Relaxed structures from a DFT study of a Si dangling bond (backed by one Ge, one O and one Si) near the interface of HfO2/SiO2 on Si0.75Ge0.25(001) strained to Si

They can include metastable forms and reference structures, such as a clean host or a free molecule. Learned potentials proposed many of the starting structures, and made any amorphous part.

A reaction's end (Ge22H7Hf33NO130Si100), relaxed in r2SCAN:
293
Lattice="10.8885 0 0 0 10.8885 0 1.0626 -0.3853 38.1647" pbc="T T T"
O 2.834 2.777 0.079
O 8.301 8.147 0.124
Si 4.042 3.872 0.222
Si 9.469 9.28 0.199
Si 1.587 1.759 0.328
Si 1.991 7.067 0.295
Si 4.059 9.4 0.276
Si 7.198 6.99 0.399
Si 7.496 1.812 0.487
Si 9.134 3.582 0.483
Ge 2.819 0.067 1.54
Si 0.235 8.148 1.498
Si 8.508 0.061 1.634
Si 5.669 2.784 1.606
Si 3.063 5.517 1.637
Ge 5.578 8.191 1.624
Ge 8.295 5.4 1.731
Ge 0.058 2.765 1.762
Si 4.284 1.387 2.935
Ge 1.547 4.223 2.993
Si 9.798 6.802 2.959
Si 1.509 9.534 2.966
Ge 7.009 9.625 2.964
Si 6.905 4.103 3.131
Si 4.326 6.819 3.107
Si 9.757 1.306 3.172
Ge 8.39 8.172 4.343
Si 5.602 0.053 4.369
Ge 2.921 2.748 4.352
Si 8.334 2.725 4.423
Si 0.191 5.52 4.431
Si 2.9 8.212 4.365
Si 0.247 -0.033 4.465
Si 5.639 5.484 4.51
Si 6.963 1.38 5.749
Si 1.576 1.381 5.797
Si 4.245 4.118 5.78
Si 9.721 4.109 5.774
Si 7.028 6.843 5.819
Si 1.553 6.867 5.751
Si 9.727 9.533 5.769
Si 4.272 9.562 5.763
Ge 8.341 0.015 7.132
Ge 5.598 2.731 7.139
Si 2.952 0.056 7.16
Si 11.084 2.745 7.153
Ge 2.892 5.495 7.156
Si 8.395 5.486 7.165
Si 5.642 8.207 7.16
Ge 11.054 8.162 7.165
Si 9.721 1.385 8.519
Si 1.527 4.12 8.542
Ge 6.983 4.134 8.535
Si 4.301 6.833 8.54
Ge 1.553 9.582 8.535
Si 4.278 1.385 8.58
Si 9.706 6.814 8.593
Si 6.992 9.548 8.556
Si 5.672 0.04 9.927
Si 11.019 0.016 9.904
Ge 8.342 2.714 9.943
Si 2.933 2.809 9.892
Si 5.616 5.483 9.941
Si 11.076 5.463 9.942
Ge 2.944 8.189 9.948
Si 8.34 8.194 9.94
Si 1.536 1.413 11.121
Si 9.682 4.131 11.279
Si 1.54 6.822 11.319
Si 6.966 6.839 11.292
Si 4.354 9.572 11.283
Si 9.674 9.557 11.345
Si 6.983 1.356 11.387
Si 4.292 4.128 11.352
Ge 2.938 0.122 12.495
Ge 11.043 2.68 12.533
Si 2.954 5.549 12.694
Ge 8.312 5.482 12.701
Si 11.07 8.193 12.674
Si 8.312 -0.013 12.791
Si 5.644 2.742 12.755
Ge 5.657 8.2 12.752
Ge 1.543 4.092 13.88
Si 1.615 9.618 13.859
Si 9.746 1.342 14.041
Si 4.267 1.343 14.064
Si 9.723 6.861 14.081
Si 6.959 4.104 14.171
Si 4.202 6.92 14.189
Ge 7.009 9.536 14.35
Si 2.629 2.523 15.219
Si 10.904 5.228 15.237
Si 0.519 0.211 15.276
Si 8.701 2.974 15.323
Si 3.218 8.791 15.34
Si 5.024 10.431 15.397
Si 5.8 5.757 15.452
Si 8.219 7.836 15.623
O 1.552 1.399 15.722
O 9.798 4.117 15.794
O 7.023 6.757 15.867
H 0.788 5.827 16.346
O 3.072 3.308 16.569
O 8.213 2.174 16.665
O 11.142 10.299 16.69
H 5.257 -0.025 16.805
O 2.408 8.679 16.802
O 5.099 5.414 16.888
O 8.842 8.052 17.131
Si 1.213 9.406 17.661
O 6.525 3.564 18.006
Si 2.602 3.358 18.117
Si 7.897 2.716 18.159
O 1.065 3.914 18.22
O 10.046 5.912 18.168
Si 5.337 4.623 18.271
H 2.848 7.112 18.405
Si 9.751 7.493 18.362
O 11.132 8.326 18.367
O 2.686 1.87 18.724
O 9.253 3.472 18.658
O 3.877 4.131 18.799
Si 10.539 4.494 18.81
O 1.927 10.261 18.835
O 7.46 1.516 19.131
N 2.394 6.621 19.165
O 5.946 5.545 19.461
Si 2.06 0.75 19.683
H 3.095 6.144 19.711
H 1.949 7.306 19.762
O 8.975 7.715 19.801
O 0.567 1.284 20.061
O 6.67 10.074 20.143
Si 7.536 0.55 20.412
O 10.749 4.723 20.388
O 9.129 0.25 20.602
O 2.923 0.553 21.033
Si 6.399 5.168 20.972
Si 10.391 1.025 21.221
O 7.845 4.516 21.239
Si 9.197 7.973 21.39
Hf 6.011 8.79 21.468
O 5.306 4.131 21.615
O 6.394 6.644 21.672
O 10.385 8.922 21.731
O 7.078 1.211 21.806
O 3.286 5.728 21.872
Hf 9.733 4.452 21.987
O 10.036 2.404 22.075
O 4.169 8.21 22.076
O 9.326 6.566 22.249
O 7.863 8.563 22.222
O 2.866 3.119 22.338
O 1.573 7.674 22.304
Si 3.919 4.327 22.388
O 11.038 0.257 22.498
Si 3.033 7.163 22.557
O 5.403 10.261 22.734
Hf 3.15 1.011 22.946
O 11.302 4.801 23.311
Hf 0.699 9.212 23.281
Hf 7.586 6.616 23.5
O 2.588 9.933 23.45
Hf 6.586 0.835 23.693
O 4.907 1.938 23.74
O 1.593 1.791 23.893
O 3.856 4.557 24.044
O 6.475 4.988 23.99
Hf 10.439 1.516 24.123
O 8.866 4.845 24.117
O 8.414 1.959 24.173
O 3.353 7.182 24.226
O 5.888 7.593 24.217
Hf 1.846 3.806 24.341
Hf 4.451 9.175 24.289
O 11.471 7.806 24.813
Hf 10.434 6.014 24.897
O 10.641 10.575 24.894
O 8.734 7.434 24.953
O 6.226 10.13 25.05
O 3.721 0.318 25.214
Hf 7.512 3.587 25.179
Hf 5.05 5.904 25.163
O 11.003 3.052 25.42
O 1.383 5.46 25.634
O 6.582 1.654 25.705
Hf 4.544 2.184 25.874
O 2.716 2.986 26.067
O 5.597 3.992 26.108
Hf 2.16 7.297 26.176
O 3.72 8.756 26.192
O 6.704 6.253 26.494
O 3.762 6.005 26.678
O 8.604 9.75 26.683
O 9.794 5.977 26.772
Hf 6.822 -0.262 26.916
Hf 8.302 7.568 26.948
Hf 10.524 10.398 26.95
O 1.454 0.753 27.008
O 1.283 9.098 27.028
O 8.003 3.739 27.071
Hf 3.023 10.457 27.062
O 9.923 1.431 27.191
Hf 0.941 2.693 27.322
O 4.69 0.878 27.509
O 6.493 8.801 27.716
Hf 6.513 4.894 28.062
O 1.946 6.885 28.236
O 9.976 7.929 28.18
O 7.265 1.114 28.351
O 10.392 3.892 28.363
Hf 8.879 2.473 28.538
O 2.241 3.772 28.482
O 4.903 3.656 28.628
Hf 3.383 5.451 28.66
O 8.028 6.154 28.713
Hf 9.959 5.834 28.912
O 5.227 6.371 29.013
O 2.771 9.704 29.024
O 10.621 10.315 29.034
Hf 0.836 8.493 29.138
Hf 5.595 1.861 29.364
O 0.923 1.847 29.505
Hf 5.763 8.313 29.548
O 7.3 3.448 29.563
O 5.407 10.47 29.819
O 3.726 1.489 30.055
O 11.068 6.92 30.275
O 9.278 1.861 30.434
Hf 2.353 2.951 30.362
O 2.898 5.095 30.544
O 7.381 8.192 30.523
Hf 10.898 0.47 30.745
Hf 3.602 10.345 30.678
O 9.536 4.649 30.892
O 4.398 8.453 31.046
O 0.921 9.344 31.046
O 5.848 2.485 31.397
Hf 7.927 3.225 31.554
O 1.944 0.84 31.759
O 1.049 3.668 31.814
Si 10.571 4.486 32.112
Si 7.706 8.386 32.093
O 3.497 3.362 32.229
O 7.066 4.911 32.223
Hf 11.159 7.851 32.299
O 9.877 0.072 32.435
O 2.386 7.194 32.418
O 9.166 7.823 32.359
O 7.457 9.933 32.47
Hf 2.508 5.166 32.619
Si 4.829 2.583 32.671
O 7.802 1.686 32.786
O 11.228 5.795 32.78
O 6.492 7.572 32.904
O 3.207 9.82 32.858
O 4.258 1.099 33.043
Si 8.403 0.226 33.079
Si 2.744 0.459 33.148
O 4.715 5.925 33.094
Hf 4.047 7.934 33.117
O 9.743 3.571 33.208
Si 6.366 5.919 33.239
O 5.435 3.306 34.002
O 11.19 8.709 34.087
O 1.916 0.767 34.463
O 2.429 5.174 34.581
O 8.254 0.047 34.703
O 7.176 5.822 34.652
Si 9.965 3.42 34.871
O 3.408 7.588 34.973
O 11.494 2.872 35.204
O 8.774 2.492 35.41
O 9.627 4.9 35.411
O 9.249 7.456 35.391
O 3.476 2.531 35.477
Si 5.104 2.786 35.529
Si 10.748 8.126 35.518
Si 1.944 1.952 35.581
Si 8.479 6.047 35.609
Si 2.428 6.428 35.599
Si 7.793 1.224 35.709
O 6.18 1.55 35.663
O 11.809 6.961 35.878
O 5.437 3.783 36.778
O 10.806 9.203 36.765
O 1.846 1.266 37.044
O 2.835 5.857 37.07
O 7.863 5.975 37.11
O 8.113 0.762 37.214
H 5.773 9.588 37.234
H 10.696 3.633 37.33
O 4.006 7.918 37.967

A reaction's end (Ge22H7Hf33NO130Si100), relaxed in r2SCAN:
293
Lattice="10.8885 0 0 0 10.8885 0 1.0626 -0.3853 38.1647" pbc="T T T"
O 2.849 2.765 0.066
O 8.321 8.132 0.118
Si 4.054 3.864 0.223
Si 9.481 9.273 0.203
Si 1.601 1.75 0.326
Si 2.005 7.061 0.296
Si 4.077 9.389 0.277
Si 7.212 6.982 0.404
Si 7.508 1.804 0.489
Si 9.149 3.572 0.484
Ge 2.836 0.058 1.538
Si 0.252 8.142 1.499
Si 8.52 0.053 1.635
Si 5.683 2.777 1.608
Si 3.078 5.508 1.636
Ge 5.596 8.184 1.628
Ge 8.312 5.391 1.732
Ge 0.075 2.756 1.762
Si 4.303 1.376 2.937
Ge 1.566 4.212 2.992
Si 9.818 6.792 2.959
Si 1.529 9.524 2.968
Ge 7.028 9.614 2.969
Si 6.925 4.092 3.134
Si 4.345 6.807 3.107
Si 9.775 1.294 3.173
Ge 8.414 8.162 4.345
Si 5.623 0.043 4.372
Ge 2.94 2.738 4.354
Si 8.357 2.714 4.427
Si 0.213 5.508 4.429
Si 2.922 8.201 4.365
Si 0.268 -0.045 4.467
Si 5.661 5.475 4.511
Si 1.577 6.854 5.749
Si 1.599 1.368 5.798
Si 6.988 1.366 5.754
Si 4.267 4.107 5.782
Si 9.749 4.096 5.776
Si 7.054 6.832 5.819
Si 4.298 9.547 5.766
Si 9.751 9.521 5.774
Ge 8.368 0.004 7.142
Ge 5.621 2.718 7.14
Si 2.977 0.043 7.159
Si 0.22 2.727 7.156
Ge 2.918 5.487 7.158
Si 8.425 5.476 7.165
Ge 11.08 8.144 7.165
Si 5.678 8.2 7.163
Si 9.757 1.363 8.533
Si 1.556 4.102 8.538
Ge 7.012 4.121 8.529
Si 4.334 6.827 8.536
Ge 1.572 9.575 8.529
Si 4.305 1.369 8.583
Si 9.726 6.807 8.598
Si 7.032 9.528 8.573
Si 5.706 0.028 9.932
Si 11.022 -0.039 9.922
Ge 8.361 2.695 9.942
Si 2.968 2.799 9.895
Si 11.105 5.447 9.928
Si 5.649 5.47 9.933
Ge 2.972 8.187 9.933
Si 8.409 8.213 9.97
Si 1.564 1.375 11.086
Si 9.704 4.116 11.271
Si 1.599 6.785 11.281
Si 6.999 6.842 11.268
Si 4.381 9.567 11.287
Si 7.026 1.324 11.406
Si 4.348 4.107 11.357
Si 9.817 9.445 11.436
Ge 2.984 0.145 12.499
Ge 11.038 2.606 12.49
Si 3.005 5.541 12.68
Ge 8.314 5.468 12.685
Ge 5.696 8.192 12.745
Si 8.383 -0.068 12.758
Si 5.692 2.731 12.767
Si 0.431 7.975 12.928
Ge 1.566 4.033 13.767
H 1.401 7.014 13.903
Si 1.69 9.67 13.897
Si 9.757 1.305 14.055
Si 4.296 1.368 14.094
Si 9.651 6.853 14.116
Si 6.99 4.114 14.189
Si 4.224 6.938 14.18
Ge 7.046 9.542 14.337
Si 10.87 5.143 15.072
Si 2.606 2.528 15.223
Si 0.545 0.207 15.305
Si 8.725 2.952 15.331
Si 3.308 8.853 15.361
Si 5.102 10.472 15.423
Si 5.799 5.766 15.462
H 1.631 6.667 15.677
Si 8.178 7.834 15.659
O 1.545 1.417 15.786
O 9.896 4.043 15.83
O 6.987 6.767 15.982
N 1.24 5.91 16.254
H 2.005 5.258 16.44
O 2.947 3.398 16.577
O 8.193 2.183 16.678
O 11.184 10.265 16.717
H 5.375 0.025 16.822
O 2.477 8.662 16.827
O 5.043 5.376 16.872
H 0.91 6.298 17.135
O 8.854 8.076 17.152
Si 1.265 9.369 17.671
O 6.453 3.536 18.03
O 10.056 5.904 18.148
Si 7.836 2.703 18.164
Si 2.564 3.338 18.152
O 1.048 3.964 18.303
Si 5.288 4.628 18.275
O 11.218 8.2 18.316
Si 9.753 7.497 18.369
O 2.663 1.841 18.706
O 9.188 3.473 18.682
O 3.81 4.165 18.813
Si 10.466 4.477 18.85
O 1.917 10.223 18.881
O 7.422 1.496 19.13
O 5.922 5.553 19.446
Si 2.046 0.73 19.696
O 9.005 7.722 19.808
O 11.446 1.283 20.062
O 6.654 10.061 20.145
Si 7.517 0.538 20.415
O 10.684 4.762 20.408
O 9.117 0.255 20.588
O 2.921 0.567 21.037
Si 6.362 5.182 20.965
Si 10.373 1.029 21.221
O 7.806 4.524 21.243
Si 9.182 7.983 21.405
Hf 5.978 8.796 21.479
O 5.261 4.151 21.598
O 6.366 6.658 21.662
O 7.067 1.198 21.811
O 3.228 5.75 21.822
O 10.351 8.951 21.751
Hf 9.68 4.451 22.019
O 4.125 8.222 22.032
O 10.01 2.412 22.062
O 7.839 8.566 22.221
O 2.832 3.132 22.326
O 9.303 6.575 22.256
O 1.528 7.689 22.313
Si 3.866 4.358 22.354
O 11.023 0.274 22.501
Si 2.993 7.178 22.53
O 5.369 10.274 22.739
Hf 3.134 1.027 22.954
O 11.271 4.804 23.313
Hf 0.676 9.227 23.293
O 2.566 9.947 23.448
Hf 7.558 6.634 23.501
Hf 6.562 0.841 23.7
O 4.887 1.952 23.745
O 1.573 1.803 23.895
O 3.817 4.595 24.01
O 6.449 5.003 23.976
Hf 10.418 1.528 24.129
O 8.839 4.856 24.114
O 8.392 1.976 24.167
O 3.328 7.202 24.204
O 5.858 7.612 24.197
Hf 1.826 3.819 24.34
Hf 4.417 9.19 24.292
O 11.444 7.82 24.824
Hf 10.411 6.027 24.898
O 10.619 10.588 24.897
O 8.711 7.445 24.951
Hf 5.02 5.915 25.145
O 6.204 10.139 25.052
O 3.699 0.326 25.214
Hf 7.48 3.598 25.175
O 10.983 3.062 25.422
O 1.361 5.472 25.629
O 6.564 1.662 25.707
Hf 4.524 2.187 25.886
O 2.7 2.999 26.06
O 5.567 4.001 26.085
Hf 2.139 7.306 26.174
O 3.699 8.763 26.192
O 6.683 6.259 26.479
O 3.741 6.013 26.666
O 8.584 9.76 26.684
O 9.773 5.985 26.77
Hf 6.798 -0.258 26.922
Hf 8.28 7.577 26.949
O 1.438 0.762 27.005
O 1.264 9.107 27.03
Hf 10.503 10.406 26.956
O 7.979 3.747 27.063
Hf 3.001 10.461 27.069
O 9.907 1.439 27.191
Hf 0.923 2.701 27.324
O 4.677 0.873 27.509
O 6.477 8.8 27.714
Hf 6.494 4.904 28.053
O 1.931 6.893 28.232
O 9.956 7.936 28.18
O 7.252 1.122 28.349
O 10.373 3.902 28.358
Hf 8.861 2.483 28.538
O 2.227 3.779 28.478
O 4.892 3.653 28.607
Hf 3.363 5.459 28.655
O 8.005 6.164 28.706
Hf 9.938 5.842 28.915
O 5.21 6.374 29.004
O 2.753 9.712 29.027
O 10.604 10.323 29.034
Hf 0.817 8.499 29.141
Hf 5.585 1.869 29.366
O 0.911 1.855 29.5
O 7.286 3.46 29.56
Hf 5.752 8.314 29.55
O 5.399 10.471 29.815
O 3.715 1.495 30.049
O 11.055 6.922 30.27
O 9.265 1.87 30.429
Hf 2.343 2.956 30.36
O 2.894 5.097 30.538
O 7.369 8.19 30.524
Hf 10.887 0.478 30.746
Hf 3.596 10.35 30.68
O 9.524 4.657 30.888
O 4.387 8.456 31.042
O 0.9 9.348 31.046
O 5.836 2.495 31.392
Hf 7.915 3.233 31.556
O 1.933 0.845 31.754
O 1.038 3.674 31.806
Si 10.56 4.491 32.11
Si 7.697 8.39 32.095
O 3.486 3.365 32.228
O 7.057 4.919 32.222
Hf 11.15 7.856 32.306
O 9.866 0.083 32.432
O 2.378 7.198 32.415
O 9.158 7.828 32.358
O 7.449 9.939 32.463
Hf 2.499 5.17 32.62
Si 4.819 2.587 32.67
O 7.788 1.69 32.779
O 11.219 5.799 32.778
O 6.483 7.578 32.908
O 3.195 9.823 32.851
O 4.25 1.099 33.028
Si 8.392 0.233 33.078
Si 2.734 0.462 33.144
O 4.708 5.929 33.093
Hf 4.038 7.937 33.121
O 9.734 3.573 33.203
Si 6.359 5.925 33.243
O 5.431 3.305 33.999
O 11.183 8.713 34.089
O 1.911 0.769 34.46
O 2.425 5.176 34.578
O 8.246 0.049 34.699
O 7.172 5.826 34.653
Si 9.962 3.42 34.869
O 3.399 7.589 34.971
O 11.492 2.872 35.196
O 8.769 2.492 35.402
O 9.624 4.902 35.404
O 9.245 7.458 35.387
O 3.474 2.534 35.467
Si 5.102 2.785 35.53
Si 10.743 8.127 35.522
Si 1.942 1.953 35.581
Si 8.476 6.048 35.612
Si 2.423 6.427 35.603
Si 7.79 1.224 35.712
O 6.177 1.548 35.659
O 11.803 6.957 35.872
O 5.442 3.783 36.775
O 10.81 9.202 36.766
O 1.852 1.264 37.042
O 2.835 5.856 37.068
O 7.867 5.971 37.112
O 8.118 0.761 37.212
H 5.791 9.575 37.233
H 10.705 3.62 37.327
O 4.027 7.905 37.961

A reaction's end (Ge22H7Hf33NO130Si100), relaxed in r2SCAN:
293
Lattice="10.8885 0 0 0 10.8885 0 1.0626 -0.3853 38.1647" pbc="T T T"
O 2.831 2.776 0.075
O 8.299 8.146 0.121
Si 4.039 3.872 0.222
Si 9.466 9.279 0.2
Si 1.585 1.758 0.326
Si 1.988 7.065 0.294
Si 4.057 9.397 0.273
Si 7.195 6.989 0.397
Si 7.493 1.81 0.486
Si 9.132 3.579 0.481
Ge 2.815 0.064 1.535
Si 0.232 8.145 1.495
Si 8.503 0.059 1.632
Si 5.665 2.781 1.603
Si 3.059 5.514 1.637
Ge 5.576 8.188 1.621
Ge 8.291 5.397 1.727
Ge 0.055 2.762 1.759
Si 4.28 1.384 2.93
Ge 1.544 4.22 2.991
Si 9.794 6.798 2.954
Si 1.506 9.531 2.962
Ge 7.005 9.621 2.962
Si 6.902 4.1 3.126
Si 4.323 6.816 3.104
Si 9.753 1.302 3.169
Ge 2.917 2.743 4.348
Ge 8.387 8.166 4.339
Si 5.597 0.049 4.363
Si 8.329 2.721 4.418
Si 0.185 5.515 4.425
Si 2.896 8.209 4.36
Si 0.243 -0.038 4.462
Si 5.636 5.479 4.505
Si 6.957 1.375 5.742
Si 1.549 6.862 5.743
Si 1.571 1.375 5.793
Si 4.242 4.112 5.775
Si 9.715 4.104 5.767
Si 7.025 6.838 5.814
Si 9.723 9.527 5.765
Si 4.268 9.559 5.757
Ge 8.334 0.008 7.123
Ge 5.593 2.723 7.135
Si 11.077 2.74 7.144
Ge 2.885 5.488 7.146
Si 2.948 0.051 7.156
Si 8.392 5.479 7.161
Si 5.637 8.202 7.15
Ge 11.053 8.156 7.159
Si 9.714 1.377 8.507
Si 1.521 4.112 8.532
Ge 6.978 4.127 8.529
Si 4.291 6.829 8.526
Si 6.984 9.542 8.548
Ge 1.553 9.575 8.532
Si 4.271 1.379 8.579
Si 9.708 6.805 8.585
Si 5.659 0.025 9.924
Si 11.015 0.011 9.892
Ge 8.337 2.702 9.932
Si 2.921 2.804 9.889
Si 5.601 5.478 9.923
Si 11.081 5.456 9.936
Ge 2.943 8.18 9.947
Si 8.34 8.188 9.921
Si 1.53 1.4 11.12
Si 4.27 4.137 11.343
Si 9.687 4.115 11.261
Si 1.545 6.812 11.323
Si 6.954 6.838 11.259
Si 9.675 9.548 11.326
Si 4.35 9.557 11.293
Si 6.974 1.343 11.373
Ge 2.916 0.098 12.504
Ge 11.04 2.669 12.536
Ge 8.297 5.471 12.645
Si 5.615 2.734 12.716
Si 2.959 5.559 12.724
Ge 5.66 8.172 12.749
Si 11.071 8.188 12.663
Si 8.311 -0.031 12.768
Ge 1.538 4.085 13.892
Si 1.602 9.596 13.893
Si 4.257 1.34 14.045
Si 9.732 1.318 14.031
Si 9.693 6.85 14.024
Si 6.943 4.095 14.1
Si 4.211 6.937 14.231
Ge 7.023 9.524 14.332
Si 2.614 2.495 15.22
Si 10.814 5.188 15.177
Si 0.487 0.194 15.301
Si 8.633 2.938 15.275
Si 5.84 5.728 15.428
Si 3.248 8.824 15.367
Si 5.054 10.447 15.367
Si 8.236 7.822 15.609
O 1.53 1.382 15.732
O 9.717 4.084 15.746
O 7.043 6.742 15.868
H 0.568 5.796 16.333
O 8.124 2.171 16.627
O 3.07 3.263 16.585
H 2.828 5.429 16.714
O 11.081 10.321 16.737
H 5.298 0.008 16.768
O 5.235 5.25 16.867
N 2.74 6.412 16.92
O 2.524 9.015 16.859
O 8.89 8.014 17.113
H 1.876 6.571 17.419
H 3.497 6.661 17.54
Si 1.208 9.465 17.692
Si 2.614 3.316 18.138
Si 7.905 2.63 18.161
O 6.506 3.435 18.195
O 1.099 3.938 18.248
O 10.053 5.865 18.213
Si 5.366 4.556 18.309
Si 9.804 7.463 18.343
O 11.25 8.195 18.259
O 9.273 3.394 18.626
O 2.682 1.832 18.739
O 3.867 4.131 18.805
Si 10.527 4.43 18.826
O 1.757 10.271 18.977
O 7.566 1.366 19.081
O 5.953 5.544 19.454
Si 2.019 0.775 19.75
O 9.063 7.751 19.787
O 0.563 1.403 20.132
O 6.701 10.022 20.16
Si 7.572 0.494 20.425
O 10.745 4.652 20.401
O 9.163 0.222 20.674
Si 6.399 5.163 20.971
O 2.914 0.571 21.071
O 7.844 4.508 21.244
Si 10.397 1.047 21.278
Si 9.222 7.981 21.389
Hf 6.012 8.771 21.494
O 5.291 4.137 21.608
O 6.396 6.638 21.67
O 7.076 1.197 21.789
O 3.262 5.742 21.835
O 10.382 8.945 21.778
Hf 9.727 4.452 22.013
O 4.151 8.214 22.04
O 10.012 2.407 22.142
O 9.337 6.562 22.23
O 7.878 8.545 22.221
O 2.852 3.132 22.348
O 1.556 7.678 22.331
Si 3.897 4.349 22.366
O 11.08 0.28 22.533
Si 3.022 7.17 22.541
O 5.407 10.259 22.742
Hf 3.141 1.026 22.98
O 11.306 4.815 23.321
Hf 0.706 9.223 23.309
Hf 7.6 6.623 23.495
O 2.6 9.936 23.469
Hf 6.582 0.843 23.689
O 4.908 1.949 23.747
O 1.594 1.811 23.934
O 3.851 4.589 24.023
O 6.481 4.999 23.984
O 8.87 4.852 24.12
Hf 10.439 1.528 24.166
O 8.407 1.957 24.189
O 3.362 7.196 24.216
O 5.895 7.609 24.191
Hf 4.45 9.184 24.294
Hf 1.854 3.825 24.352
O 11.473 7.813 24.84
Hf 10.441 6.019 24.912
O 10.642 10.576 24.912
O 8.742 7.438 24.953
Hf 5.052 5.917 25.148
O 6.226 10.143 25.054
O 3.718 0.336 25.225
Hf 7.507 3.593 25.18
O 10.999 3.081 25.438
O 1.392 5.472 25.648
O 6.578 1.663 25.713
Hf 4.548 2.193 25.891
O 2.723 3.006 26.078
O 5.597 4.006 26.095
Hf 2.17 7.309 26.182
O 3.727 8.768 26.198
O 6.706 6.266 26.486
O 3.774 6.016 26.675
O 8.604 9.756 26.687
O 9.793 5.982 26.781
Hf 6.822 -0.254 26.919
Hf 8.304 7.577 26.949
O 1.455 0.765 27.013
O 1.29 9.109 27.038
Hf 10.523 10.4 26.964
O 8.003 3.748 27.069
Hf 3.022 10.467 27.071
O 9.922 1.437 27.185
Hf 0.945 2.705 27.331
O 4.694 0.88 27.519
O 6.493 8.808 27.718
Hf 6.514 4.906 28.054
O 1.96 6.897 28.241
O 9.982 7.94 28.181
O 7.269 1.121 28.355
O 10.391 3.9 28.369
Hf 8.88 2.48 28.538
O 2.242 3.784 28.489
O 4.908 3.658 28.611
Hf 3.388 5.459 28.659
O 8.026 6.166 28.712
Hf 9.956 5.842 28.918
O 5.232 6.376 29.014
O 2.773 9.716 29.033
O 10.622 10.324 29.043
Hf 0.841 8.5 29.145
Hf 5.6 1.869 29.366
O 0.925 1.856 29.507
Hf 5.766 8.318 29.55
O 7.302 3.457 29.562
O 5.415 10.478 29.825
O 3.73 1.499 30.056
O 11.072 6.925 30.276
O 9.28 1.871 30.434
Hf 2.356 2.958 30.366
O 2.913 5.1 30.545
O 7.384 8.194 30.524
Hf 3.612 10.355 30.684
Hf 10.9 0.48 30.751
O 9.534 4.661 30.893
O 4.402 8.46 31.048
O 0.917 9.351 31.052
O 5.847 2.5 31.396
Hf 7.927 3.234 31.554
O 1.947 0.848 31.76
O 1.049 3.679 31.81
Si 10.57 4.496 32.113
Si 7.707 8.392 32.094
O 3.493 3.365 32.236
O 7.067 4.92 32.221
Hf 11.159 7.858 32.305
O 9.876 0.083 32.438
O 2.387 7.202 32.419
O 9.167 7.829 32.362
O 7.457 9.94 32.465
Hf 2.508 5.174 32.619
Si 4.829 2.591 32.672
O 7.798 1.693 32.782
O 11.228 5.803 32.784
O 6.492 7.58 32.907
O 3.209 9.827 32.86
O 4.262 1.104 33.039
Si 8.401 0.234 33.078
Si 2.747 0.465 33.149
O 4.716 5.931 33.093
Hf 4.048 7.94 33.119
O 9.742 3.576 33.206
Si 6.366 5.926 33.238
O 5.436 3.313 34.003
O 11.19 8.717 34.09
O 1.917 0.771 34.462
O 2.43 5.178 34.58
O 8.25 0.051 34.7
O 7.176 5.826 34.65
Si 9.965 3.424 34.87
O 3.408 7.591 34.974
O 11.494 2.876 35.2
O 8.773 2.495 35.407
O 9.627 4.904 35.41
O 9.249 7.46 35.389
O 3.475 2.537 35.474
Si 5.102 2.791 35.529
Si 10.747 8.13 35.519
Si 1.943 1.957 35.58
Si 8.478 6.051 35.608
Si 2.428 6.431 35.6
Si 7.79 1.228 35.708
O 6.178 1.555 35.662
O 11.809 6.964 35.876
O 5.435 3.787 36.779
O 10.805 9.205 36.766
O 1.843 1.269 37.042
O 2.832 5.855 37.069
O 7.861 5.976 37.107
O 8.112 0.763 37.211
H 5.771 9.584 37.23
H 10.693 3.627 37.327
O 4.003 7.915 37.964
